Crystal record: Sr2CaInN3 (P4/mmm)

Sr2CaInN3 was built from Sr2CaBN3 (P4/mmm; itself a constructed crystal) by replacing B by In.

The geometry is from r2SCAN (our DFT code, 500 eV cutoff) under symmetry constraints. Single-point runs followed with the hybrid HSE06 (VASP). Values from PBEsol (VASP) and the machine-learned potential SevenNet-l3i5 follow a separate relaxation.

Computing times, on virtual CPUs of a shared AMD EPYC server
Method | k-points | One run
r2SCAN (our DFT code) | 11×11×5 | 50 s on 1 CPU
r2SCAN (VASP) | 11×11×5 | not given
PBEsol (VASP) | 11×11×5 | not given
rSCAN (GPAW) | 11×11×5 | not given
HSE06 (VASP) | 10×10×6 | not given
SevenNet-l3i5 | n/a | under 1 s on 1 CPU
One run is the wall time to compute the 7-atom cell from scratch, at fixed geometry with those k-points, plus any analysis of its bands, orbitals and charges, which differs between methods. HSE06 (VASP) takes its exact exchange from every second k-point along each axis.

HSE06 tends to make a metal's bands too wide and its moments too large, so a GGA is often nearer to measurement. The density of states is a broadened average over interpolated bands, and can be 20% or more from the value at the Fermi level itself.

{"space_group": "P4/mmm (No. 123)", "abc_angstrom": [3.733, 3.733, 9.657], "angles": [90, 90, 90], "sites": [["In", "1d", 0.5, 0.5, 0.5], ["N", "1a", 0, 0, 0], ["N", "2h", 0.5, 0.5, 0.2934], ["Ca", "1c", 0.5, 0.5, 0], ["Sr", "2g", 0, 0, 0.2521]]}

At 0 K, BEEF-vdW in the program VASP finds no imaginary vibration at the zone centre, though SevenNet-l3i5 finds it unstable, with imaginary vibration in a supercell of 28 atoms (down to 51i cm⁻¹).

Property | Method and value
Formation energy (eV/atom) | r2SCAN gives −0.562, PBEsol gives −0.519, SevenNet-l3i5 gives −0.428
Volume per atom (Å³) | r2SCAN gives 19.23, PBEsol gives 18.75, SevenNet-l3i5 gives 19.65
Bulk modulus (GPa) | SevenNet-l3i5 gives 56
Density of states at E_F (states/eV per atom) | r2SCAN gives 0.23, HSE06 gives 0.14, PBEsol gives 0.25
Highest phonon at Γ (cm⁻¹) | SevenNet-l3i5 gives 599

It has no band gap in r2SCAN, and the states at the Fermi level are mainly N p. It has none in HSE06 either.